Relaxed structures from a DFT study of an O vacancy near the interface of amorphous Al2O3 on amorphous In3GaZn2O8

They can include metastable forms and reference structures, such as a clean host or a free molecule. Learned potentials proposed many of the starting structures, and made any amorphous part.

A reaction's end (Al52Ga10HIn30O157Zn20, charge +1), relaxed in r2SCAN:
270
Lattice="11 0 0 0 11 0 0 0 26.1985" pbc="T T T"
O 0.346 10.065 0.216
O 7.542 9.472 0.252
In 8.254 3.52 0.389
In 2.549 3.732 0.644
O 5.55 7.148 0.634
Zn 6.952 0.239 0.823
Zn 3.618 0.326 0.782
O 9.224 5.182 1.029
Ga 5.729 5.256 1.055
In 3.475 7.441 1.109
In 9.402 9.118 1.078
O 5.972 3.194 1.161
O 1.327 7.726 1.18
O 3.848 5.208 1.419
In 0.087 6.029 1.431
Zn 0.046 2.425 1.631
O 9.18 2.238 1.707
O 3.275 9.662 1.739
O 3.292 2.033 1.914
Zn 1.34 9.719 1.962
O 1.04 3.966 2.298
O 5.841 0.111 2.431
O 9.425 7.5 2.406
O 0.855 0.782 2.561
O 8.837 10.537 2.553
Zn 8.441 5.739 2.72
In 5.32 2.123 2.795
O 6.512 5.617 2.77
O 3.945 7.245 3.179
Zn 4.091 5.172 3.412
Ga 10.307 0.102 3.5
Ga 2.325 1.542 3.458
Zn 8.857 2.751 3.515
O 0.542 6.5 3.629
O 0.218 9.439 3.623
In 4.276 9.455 3.564
O 7.154 1.984 3.929
O 9.425 4.517 4.035
Ga 10.171 7.735 4.106
In 7.25 10.7 4.121
O 4.676 3.518 4.225
O 6.133 8.927 4.233
O 3.534 0.37 4.261
In 0.617 4.423 4.343
Zn 2.292 7.112 4.263
O 10.044 1.529 4.587
In 6.362 6.881 4.563
O 2.617 5.285 4.827
O 1.766 2.564 4.889
O 8.506 7.12 4.997
O 2.916 8.712 5.193
Zn 1.147 9.481 5.355
O 8.849 10.176 5.52
In 6.312 2.876 5.622
O 6.813 4.991 5.688
O 10.815 8.091 5.894
Zn 4.29 0.497 6.019
O 6.335 0.513 5.956
In 3.166 3.864 6.143
In 8.918 5.019 6.067
O 5.117 6.924 6.278
In 9.122 1.064 6.423
O 0.068 4.802 6.372
Zn 1.195 1.537 6.487
O 4.519 2.356 6.624
O 8.136 2.97 6.755
In 8.842 8.415 6.781
O 1.268 10.62 6.854
Zn 0.338 6.561 7.074
In 3.825 8.268 7.082
Zn 5.832 5.472 7.319
O 10.64 1.807 7.536
O 4.276 10.314 7.597
O 2.109 2.851 7.702
O 9.311 6.454 7.668
O 1.724 7.759 7.868
O 7.105 8.772 7.853
In 6.381 10.787 7.966
O 4.138 4.698 8.06
Ga 0.908 9.476 8.213
O 8.299 0.566 8.319
In 3.976 2.524 8.683
O 10.136 9.21 8.8
O 5.927 1.715 8.947
In 7.761 2.789 8.852
In 0.358 3.107 8.921
O 6.803 4.827 8.927
O 4.281 8.031 9.179
Zn 8.609 5.616 9.292
O 9.462 3.855 9.65
In 6.455 8.111 9.692
Zn 2.211 7.495 9.801
O 1.77 9.657 9.853
In 3.912 10.116 9.853
O 3.192 1.079 9.969
In 4.73 5.215 10.019
In 9.249 10.988 10.03
O 6.044 10.133 10.189
O 10.794 1.357 10.344
O 8.414 7.28 10.368
Ga 10.096 8.073 10.351
O 1.609 3.728 10.463
O 0.444 6.9 10.59
Zn 1.449 0.447 10.656
O 4.543 3.265 10.707
O 7.986 1.656 10.843
Zn 5.962 1.67 10.916
O 3.11 6.302 11.045
O 5.896 6.568 11.052
Ga 2.911 2.801 11.54
O 9.854 9.556 11.513
In 9.619 2.607 11.663
In 1.298 5.341 11.865
O 3.768 9.532 12.002
Zn 7.618 6.89 12.181
O 2.049 1.329 12.299
In 4.411 7.462 12.284
O 10.418 4.253 12.517
O 5.364 1.158 12.635
O 7.867 4.927 12.605
H 8.858 4.868 12.569
Zn 5.614 10.264 12.678
O 2.789 4.105 12.835
O 6.251 8.421 12.808
O 10.092 1.301 13.303
Ga 9.977 9.096 13.324
O 8.76 7.709 13.538
Ga 0.895 1.465 13.684
In 2.525 9.514 13.685
O 0.665 8.472 13.752
O 0.876 5.73 13.962
O 3.397 7.554 14.026
O 5.54 3.841 14.059
Al 7.252 4.275 14.147
Ga 5.896 1.98 14.161
Al 10.78 4.382 14.266
O 7.706 2.545 14.376
Zn 3.728 4.48 14.378
O 1.437 0.018 14.636
O 6.381 10.546 14.636
O 0.849 2.996 14.696
In 7.206 8.608 14.677
Al 0.753 7.144 14.942
O 9.453 10.009 14.872
In 9.106 1.141 15.202
O 7.322 5.632 15.316
Al 9.115 5.846 15.799
O 3.108 9.405 15.758
O 5.236 1.601 15.894
O 4.08 5.786 15.899
O 10.208 7.306 15.869
Al 3.658 7.646 15.871
O 5.671 7.696 15.957
O 3.014 3.553 16.235
O 1.929 6.887 16.21
Al 6.135 0.094 16.288
Al 1.876 10.558 16.34
Al 1.209 2.689 16.446
Al 5.805 5.883 16.394
Al 9.796 9.003 16.352
O 10.374 2.114 16.647
Al 2.389 5.218 16.723
O 8.088 8.62 16.681
O 7.801 0.487 16.774
O 2.035 1.212 16.918
Al 4.546 2.897 16.942
O 0.324 9.756 16.969
O 0.687 4.312 17.1
O 5.768 4.192 17.174
O 8.908 5.117 17.409
O 5.503 9.872 17.39
Al 9.781 3.555 17.493
Al 6.56 8.305 17.518
O 8.045 2.891 17.898
O 3.868 7.774 17.875
O 6.665 6.42 17.957
Al 7.291 4.484 18.092
O 2.607 10.308 18.219
Al 7.912 1.232 18.375
O 4.223 2.075 18.448
Al 4.098 9.433 18.357
O 2.581 5.324 18.472
Al 2.55 1.19 18.744
Al 0.846 9.649 18.711
O 1.438 2.601 18.922
Al 2.731 6.987 18.977
Al 1.135 4.395 19.122
O 6.465 0.61 19.18
O 10.19 3.503 19.249
O 1.349 8.027 19.18
O 6.812 8.561 19.271
O 10.163 9.111 19.292
O 9.339 0.891 19.375
O 0.038 5.769 19.454
O 0.794 0.226 19.613
Al 10.895 1.87 19.615
Al 7.222 6.827 19.705
O 7.518 4.791 19.856
Al 10.677 7.458 19.926
Al 5.085 1.583 19.97
Al 9.442 5.066 20.018
O 8.934 6.838 20.06
O 4.524 9.399 20.152
Al 6.373 10.02 20.317
Al 9.482 10.365 20.288
O 3.375 0.922 20.404
O 3.432 6.811 20.578
O 1.827 4.359 20.942
O 5.929 6.424 20.88
O 5.922 2.877 20.962
O 7.969 10.234 21.088
O 0.413 1.919 21.349
Al 6.125 4.674 21.33
Al 4.823 7.801 21.317
O 5.572 0.407 21.407
Al 0.937 0.206 21.521
Al 3.793 10.527 21.498
O 0.166 7.44 21.639
O 2.081 9.858 21.575
O 9.841 4.653 21.681
Al 2.942 5.534 21.683
O 10.399 10.408 21.774
O 6.157 8.824 21.985
Al 1.369 3.124 22.119
O 4.359 4.594 22.219
Al 6.493 1.724 22.304
Al 1.701 8.18 22.417
Al 0.121 5.778 22.573
O 3.619 8.296 22.603
O 8.159 2.289 22.703
Al 7.552 9.588 22.676
O 7.177 4.865 22.835
O 1.896 6.335 22.854
O 2.759 2.416 23.012
Al 8.801 4.076 22.995
O 3.979 10.931 23.313
O 0.656 4.074 23.37
O 1.008 0.421 23.471
Al 4.129 3.414 23.525
O 8.959 8.895 23.499
Al 10.429 9.992 23.469
O 7.037 0.089 23.603
O 5.578 2.406 23.695
O 9.831 5.899 23.816
Al 2.647 0.87 23.907
O 0.729 8.809 23.883
O 4.98 6.432 24.091
Al 6.527 5.757 24.245
Al 4.116 7.9 24.23
Al 8.49 1.452 24.266
Al 5.404 10.794 24.368
Al 9.221 7.377 24.451
O 9.813 0.316 24.596
O 9.327 3.365 24.615
O 5.357 9.09 24.835
O 7.526 7.104 24.866
Al 0.047 3.866 24.984
O 3.986 3.387 25.306
Al 0.52 0.613 25.379
O 2.79 8.037 25.364
O 2.34 0.628 25.584
Al 5.666 2.588 25.602
O 6.565 4.591 25.578
Al 0.999 8.402 25.643
O 7.439 1.782 25.669
O 5.174 0.763 25.84
O 10.242 7.769 25.829
Al 6.519 8.203 25.846
O 0.452 2.342 25.874
O 0.998 4.963 25.995

A reaction's end (Al52Ga10HIn30O157Zn20, charge +1), relaxed in r2SCAN:
270
Lattice="11 0 0 0 11 0 0 0 26.1985" pbc="T T T"
O 7.545 9.481 0.246
O 0.341 10.071 0.21
In 8.235 3.525 0.416
In 2.558 3.75 0.644
O 5.539 7.162 0.608
Zn 6.949 0.244 0.822
Zn 3.61 0.342 0.781
O 9.228 5.192 1.007
Ga 5.73 5.276 1.046
In 3.47 7.46 1.105
In 9.398 9.114 1.089
O 5.984 3.199 1.153
O 1.321 7.735 1.162
O 3.854 5.223 1.417
In 0.094 6.033 1.431
Zn 0.048 2.439 1.631
O 9.182 2.246 1.721
O 3.273 9.677 1.74
O 3.293 2.045 1.91
Zn 1.339 9.721 1.962
O 1.036 3.996 2.275
O 5.846 0.123 2.429
O 9.439 7.5 2.418
O 0.86 0.802 2.558
O 8.846 10.532 2.572
Zn 8.455 5.739 2.712
In 5.331 2.131 2.796
O 6.524 5.641 2.753
O 3.94 7.265 3.17
Zn 4.114 5.192 3.416
Ga 10.323 0.112 3.499
Ga 2.336 1.552 3.466
Zn 8.866 2.74 3.544
O 0.561 6.527 3.63
O 0.233 9.452 3.63
In 4.28 9.465 3.573
O 7.157 1.978 3.946
O 9.432 4.52 4.017
Ga 10.181 7.749 4.131
In 7.257 10.71 4.15
O 4.699 3.531 4.207
O 6.15 8.933 4.206
O 3.54 0.38 4.272
In 0.636 4.449 4.324
Zn 2.309 7.133 4.289
O 10.039 1.508 4.615
In 6.401 6.896 4.567
O 2.646 5.301 4.824
O 1.759 2.588 4.877
O 8.526 7.14 5.023
O 2.946 8.724 5.223
Zn 1.177 9.498 5.363
In 6.307 2.886 5.633
O 8.819 10.168 5.586
O 6.833 5.003 5.683
O 10.83 8.12 5.912
Zn 4.295 0.513 6.042
O 6.329 0.503 5.988
In 8.941 5.02 6.059
In 3.141 3.892 6.173
O 0.088 4.847 6.322
O 5.172 6.966 6.289
In 9.138 1.051 6.473
Zn 1.165 1.591 6.501
O 4.506 2.383 6.615
O 8.136 2.968 6.748
O 1.214 10.662 6.849
In 8.847 8.424 6.854
Zn 0.374 6.581 7.062
In 3.872 8.271 7.129
Zn 5.851 5.493 7.317
O 10.619 1.903 7.556
O 4.279 10.321 7.619
O 2.101 2.858 7.71
O 9.346 6.454 7.663
O 1.768 7.776 7.871
O 7.158 8.777 8.041
In 6.403 10.784 8.009
O 4.159 4.733 8.07
Ga 0.907 9.487 8.197
O 8.326 0.577 8.389
In 3.968 2.57 8.692
In 7.766 2.788 8.845
O 10.154 9.194 8.806
O 5.923 1.736 8.912
O 6.817 4.836 8.922
In 0.362 3.041 9.067
Zn 8.622 5.62 9.252
O 4.347 8.058 9.257
O 9.434 3.87 9.697
Zn 2.268 7.519 9.805
O 1.771 9.687 9.829
In 3.897 10.146 9.841
O 3.202 1.124 10.008
In 4.821 5.214 10.038
In 6.535 8.197 9.955
In 9.258 0.081 10.152
O 6.01 10.246 10.243
Ga 10.146 8.073 10.342
O 10.797 1.405 10.439
O 1.809 3.738 10.369
O 8.493 7.217 10.428
O 0.52 6.929 10.624
Zn 1.431 0.453 10.661
O 4.611 3.268 10.719
Zn 5.948 1.712 10.917
O 7.936 1.685 10.886
O 3.188 6.306 11.034
O 6.004 6.491 11.177
Ga 2.967 2.726 11.534
O 9.838 9.531 11.536
In 9.272 2.936 11.82
In 1.419 5.311 11.806
O 3.678 9.533 11.978
Zn 7.88 6.385 12.138
O 2.073 1.267 12.323
In 4.446 7.486 12.266
O 10.828 4.04 12.428
O 7.972 4.536 12.627
O 6.211 8.618 12.599
Zn 5.501 10.383 12.581
O 5.286 1.251 12.673
O 2.849 4.059 12.816
O 9.995 1.413 13.335
Ga 9.903 8.967 13.308
O 8.648 7.594 13.517
Ga 0.821 1.414 13.614
In 2.445 9.479 13.641
O 0.601 8.383 13.747
O 0.947 5.657 14.03
O 3.393 7.543 13.994
Al 0.017 4.208 14.147
Ga 5.861 1.982 14.225
O 5.558 3.849 14.215
Al 7.307 4.21 14.2
Zn 3.721 4.436 14.379
O 7.659 2.474 14.532
In 7.068 8.596 14.487
O 1.302 10.939 14.602
O 0.976 2.864 14.73
O 6.361 10.533 14.655
O 9.353 9.911 14.85
H 9.626 4.397 14.999
Al 0.752 7.081 14.951
In 9.114 1.1 15.225
O 7.324 5.628 15.337
O 3.083 9.393 15.718
Al 3.63 7.635 15.831
O 4.034 5.768 15.881
O 10.237 7.264 15.874
O 5.652 7.66 15.882
O 5.231 1.558 15.96
Al 8.708 6.421 16.233
O 1.923 6.904 16.231
Al 6.149 0.066 16.307
O 3.002 3.535 16.286
Al 5.748 5.809 16.349
Al 9.816 8.979 16.307
Al 1.846 10.531 16.287
Al 1.231 2.643 16.497
O 8.14 8.203 16.632
O 10.384 2.091 16.666
Al 2.354 5.205 16.702
O 7.849 0.337 16.814
O 2.063 1.153 16.9
Al 4.518 2.861 16.971
O 0.644 4.319 17.03
O 0.301 9.743 16.953
O 5.733 4.162 17.198
Al 9.812 3.601 17.417
O 8.881 5.148 17.441
O 5.51 9.814 17.363
Al 6.492 8.236 17.474
O 8.054 2.865 17.821
O 6.638 6.387 17.907
O 3.893 7.745 17.856
Al 7.267 4.42 18.09
O 2.602 10.261 18.216
Al 4.096 9.407 18.344
Al 7.918 1.215 18.358
O 4.194 2.048 18.477
O 2.552 5.312 18.451
Al 2.53 1.145 18.741
Al 0.848 9.636 18.693
O 1.421 2.596 18.825
Al 2.725 6.974 18.95
O 6.451 0.602 19.146
Al 1.122 4.389 19.116
O 10.182 3.509 19.199
O 1.338 8.008 19.156
O 6.81 8.534 19.215
O 10.158 9.108 19.274
O 9.331 0.891 19.374
O 0.03 5.765 19.438
O 0.799 0.232 19.566
Al 10.88 1.87 19.561
Al 7.202 6.804 19.683
O 7.5 4.766 19.837
Al 10.668 7.452 19.908
Al 5.068 1.559 19.982
Al 9.429 5.053 19.981
O 8.918 6.826 20.003
O 4.523 9.377 20.131
Al 6.365 9.996 20.287
Al 9.474 10.362 20.275
O 3.34 0.898 20.419
O 3.42 6.799 20.557
O 5.912 6.4 20.848
O 1.821 4.338 20.916
O 5.917 2.851 20.965
O 7.958 10.215 21.059
O 0.422 1.926 21.293
Al 6.108 4.651 21.327
Al 4.814 7.779 21.305
O 5.562 0.38 21.381
Al 0.944 0.213 21.488
O 2.057 9.836 21.541
Al 3.779 10.491 21.494
O 9.825 4.659 21.65
O 0.136 7.442 21.623
Al 2.929 5.522 21.66
O 10.399 10.424 21.749
O 6.162 8.795 21.949
Al 1.354 3.118 22.108
O 4.346 4.586 22.202
Al 6.499 1.688 22.314
Al 1.68 8.179 22.398
Al 0.097 5.78 22.55
O 3.612 8.307 22.581
O 8.158 2.304 22.696
Al 7.535 9.59 22.658
O 7.163 4.873 22.823
O 1.875 6.331 22.82
O 2.746 2.43 23.011
Al 8.796 4.106 22.987
O 0.625 4.073 23.349
O 3.966 10.931 23.299
O 1.008 0.431 23.437
Al 10.423 10.011 23.448
Al 4.126 3.414 23.519
O 8.952 8.912 23.48
O 7.003 0.094 23.559
O 5.57 2.401 23.687
O 9.794 5.901 23.784
Al 2.639 0.877 23.892
O 0.717 8.817 23.866
O 4.969 6.442 24.05
Al 6.516 5.77 24.235
Al 4.11 7.912 24.214
Al 8.541 1.53 24.275
Al 9.21 7.391 24.435
Al 5.393 10.806 24.359
O 9.82 0.336 24.578
O 9.323 3.367 24.609
O 7.513 7.121 24.847
O 5.356 9.099 24.815
Al 0.049 3.865 24.981
O 3.988 3.395 25.3
O 2.784 8.048 25.348
Al 0.518 0.614 25.378
O 2.336 0.627 25.568
Al 5.667 2.591 25.595
O 6.561 4.608 25.57
Al 0.99 8.411 25.631
O 7.443 1.79 25.658
O 5.17 0.77 25.834
O 10.231 7.778 25.811
Al 6.516 8.22 25.835
O 0.444 2.343 25.869
O 1.002 4.969 25.975

A reaction's end (Al52Ga10HIn30O157Zn20, charge +1), relaxed in r2SCAN:
270
Lattice="11 0 0 0 11 0 0 0 26.1985" pbc="T T T"
O 7.555 9.482 0.25
O 0.364 10.081 0.209
In 8.256 3.524 0.403
In 2.562 3.744 0.637
O 5.558 7.158 0.62
Zn 6.962 0.245 0.826
Zn 3.63 0.341 0.784
O 9.241 5.189 1.007
Ga 5.738 5.267 1.048
In 3.486 7.454 1.102
In 9.411 9.129 1.087
O 5.992 3.198 1.156
O 1.339 7.74 1.169
O 3.861 5.216 1.416
In 0.1 6.044 1.421
Zn 0.054 2.44 1.626
O 9.189 2.244 1.72
O 3.284 9.676 1.737
O 3.301 2.045 1.913
Zn 1.35 9.732 1.958
O 1.05 3.985 2.279
O 5.848 0.118 2.43
O 9.432 7.504 2.407
O 0.863 0.803 2.564
O 8.845 10.543 2.568
Zn 8.458 5.74 2.704
In 5.334 2.13 2.791
O 6.529 5.628 2.757
O 3.954 7.257 3.169
Zn 4.105 5.178 3.414
Ga 10.321 0.12 3.499
Ga 2.339 1.557 3.464
Zn 8.865 2.738 3.538
O 0.554 6.518 3.616
O 0.222 9.451 3.612
In 4.287 9.466 3.564
O 7.159 1.976 3.944
O 9.43 4.516 4.013
Ga 10.177 7.743 4.112
In 7.256 10.709 4.144
O 4.692 3.521 4.212
O 6.145 8.935 4.227
O 3.54 0.378 4.267
In 0.63 4.44 4.318
Zn 2.305 7.123 4.257
O 10.039 1.513 4.623
In 6.388 6.887 4.553
O 2.635 5.296 4.821
O 1.759 2.582 4.883
O 8.518 7.13 5.004
O 2.93 8.72 5.191
Zn 1.165 9.496 5.335
In 6.302 2.881 5.627
O 8.821 10.173 5.574
O 6.828 4.992 5.686
O 10.828 8.108 5.891
Zn 4.287 0.517 6.033
O 6.326 0.512 5.985
In 8.932 5.015 6.048
In 3.13 3.886 6.173
O 0.078 4.826 6.322
O 5.129 6.923 6.251
In 9.125 1.047 6.476
Zn 1.154 1.579 6.494
O 4.502 2.38 6.625
O 8.126 2.959 6.761
In 8.85 8.415 6.82
O 1.225 10.648 6.825
Zn 0.362 6.564 7.051
In 3.837 8.245 7.079
Zn 5.822 5.474 7.306
O 10.62 1.839 7.583
O 4.272 10.303 7.598
O 2.085 2.852 7.713
O 9.33 6.443 7.65
O 1.742 7.765 7.853
O 7.115 8.763 7.931
In 6.389 10.777 7.993
O 4.134 4.721 8.074
Ga 0.869 9.472 8.161
O 8.301 0.568 8.4
In 3.953 2.556 8.694
In 7.729 2.778 8.847
O 10.115 9.172 8.755
O 6.781 4.853 8.932
O 5.899 1.701 8.951
In 0.349 3.034 9.058
Zn 8.618 5.595 9.239
O 4.312 7.998 9.174
O 9.411 3.847 9.674
Zn 2.225 7.507 9.798
In 6.492 8.077 9.779
O 1.722 9.691 9.794
In 3.842 10.112 9.772
O 3.178 1.106 10.005
In 4.768 5.245 10.04
In 9.234 0.082 10.165
O 5.987 10.099 10.219
Ga 10.108 8.052 10.296
O 1.767 3.731 10.393
O 8.451 7.197 10.392
O 10.763 1.419 10.464
O 0.483 6.911 10.589
Zn 1.401 0.447 10.659
O 4.582 3.287 10.71
O 7.903 1.684 10.915
Zn 5.939 1.852 10.97
O 3.163 6.324 11.045
O 5.958 6.553 11.185
Ga 2.939 2.719 11.533
O 9.817 9.511 11.491
In 9.275 2.949 11.8
In 1.415 5.315 11.837
O 3.628 9.475 11.891
Zn 7.834 6.396 12.145
Zn 5.534 10.287 12.226
O 2.023 1.278 12.325
In 4.427 7.482 12.33
O 10.73 4.155 12.454
O 7.778 4.479 12.494
O 5.191 1.095 12.585
O 2.897 4.056 12.805
O 6.138 8.637 12.854
O 9.94 1.407 13.341
Ga 9.921 8.926 13.261
O 8.644 7.581 13.484
Ga 0.769 1.477 13.619
In 2.459 9.554 13.627
O 0.633 8.426 13.707
O 1.02 5.703 13.993
O 3.335 7.599 14.013
Al 7.097 4.174 14.065
O 5.523 3.434 14.162
Al 10.901 4.371 14.193
Ga 5.637 1.563 14.271
Zn 3.731 4.302 14.419
O 1.307 0.013 14.612
In 7.168 8.736 14.604
O 0.892 2.962 14.702
O 8.07 2.856 14.814
O 9.391 9.888 14.793
O 6.585 10.911 14.751
H 8.896 3.42 14.927
Al 0.796 7.131 14.922
O 7.234 5.592 15.163
In 9.146 0.99 15.269
Al 9.07 5.824 15.636
O 3.084 9.444 15.711
O 4.076 5.773 15.818
O 10.201 7.26 15.792
Al 3.65 7.672 15.832
O 5.654 7.715 15.9
O 5.188 1.536 16.101
O 1.935 6.919 16.233
O 3.019 3.549 16.255
Al 5.796 5.891 16.327
Al 9.783 8.936 16.305
Al 1.836 10.567 16.299
Al 6.248 0.156 16.508
Al 1.2 2.673 16.452
O 8.056 8.609 16.605
O 10.385 2.102 16.67
Al 2.38 5.228 16.693
O 7.943 0.43 16.933
O 2.033 1.199 16.918
O 0.286 9.741 16.942
Al 4.531 2.924 17.018
O 0.685 4.317 17.079
O 5.757 4.215 17.164
O 8.873 5.09 17.255
O 5.511 9.839 17.381
Al 9.781 3.562 17.478
Al 6.551 8.279 17.48
O 3.876 7.772 17.847
O 8.044 2.904 17.941
O 6.677 6.426 17.898
Al 7.294 4.501 18.047
O 2.599 10.295 18.21
Al 4.092 9.428 18.342
O 2.584 5.328 18.446
Al 7.948 1.276 18.479
O 4.178 2.137 18.528
Al 0.841 9.656 18.69
Al 2.529 1.18 18.759
O 1.434 2.612 18.911
Al 2.73 6.992 18.948
O 6.433 0.623 19.135
Al 1.136 4.408 19.098
O 10.193 3.53 19.236
O 1.346 8.031 19.159
O 6.819 8.552 19.239
O 10.169 9.127 19.297
O 0.037 5.782 19.433
O 9.351 0.936 19.476
O 0.803 0.241 19.596
Al 10.905 1.897 19.627
Al 7.229 6.822 19.676
O 7.531 4.819 19.816
Al 10.684 7.469 19.916
Al 5.064 1.589 19.998
Al 9.449 5.08 20.022
O 8.94 6.852 20.043
O 4.529 9.393 20.135
Al 6.371 10.002 20.299
Al 9.496 10.371 20.306
O 3.356 0.901 20.428
O 3.431 6.818 20.555
O 5.931 6.42 20.85
O 1.828 4.372 20.929
O 5.945 2.874 20.967
O 7.967 10.233 21.07
Al 6.127 4.676 21.321
Al 4.829 7.795 21.296
O 5.582 0.403 21.39
O 0.436 1.929 21.351
Al 0.956 0.214 21.517
Al 3.791 10.497 21.504
O 0.17 7.44 21.631
O 2.073 9.844 21.565
O 9.845 4.664 21.68
Al 2.948 5.543 21.664
O 10.413 10.422 21.782
O 6.167 8.817 21.96
Al 1.387 3.138 22.116
O 4.367 4.601 22.201
Al 6.51 1.709 22.312
Al 1.702 8.184 22.409
Al 0.132 5.785 22.572
O 3.636 8.312 22.585
O 8.174 2.297 22.698
Al 7.552 9.594 22.665
O 7.184 4.876 22.823
O 1.911 6.346 22.843
O 2.776 2.436 23.011
Al 8.804 4.081 22.988
O 3.987 10.937 23.309
O 0.665 4.086 23.364
O 1.031 0.43 23.468
Al 4.147 3.431 23.521
O 8.962 8.908 23.494
Al 10.436 10.002 23.473
O 7.033 0.099 23.58
O 5.59 2.414 23.69
O 9.848 5.91 23.82
Al 2.665 0.89 23.904
O 0.732 8.812 23.878
O 4.989 6.438 24.07
Al 6.537 5.767 24.239
Al 4.128 7.909 24.215
Al 8.53 1.493 24.272
Al 9.232 7.39 24.45
Al 5.413 10.802 24.365
O 9.831 0.332 24.593
O 9.335 3.37 24.609
O 5.375 9.096 24.82
O 7.535 7.113 24.859
Al 0.055 3.887 24.981
O 4.003 3.401 25.302
Al 0.539 0.629 25.375
O 2.804 8.053 25.352
O 2.358 0.657 25.582
Al 5.681 2.595 25.596
O 6.576 4.601 25.572
Al 1.01 8.417 25.639
O 7.455 1.789 25.664
O 5.187 0.771 25.837
O 10.248 7.789 25.828
Al 6.532 8.214 25.84
O 0.457 2.359 25.869
O 1.015 4.98 25.983
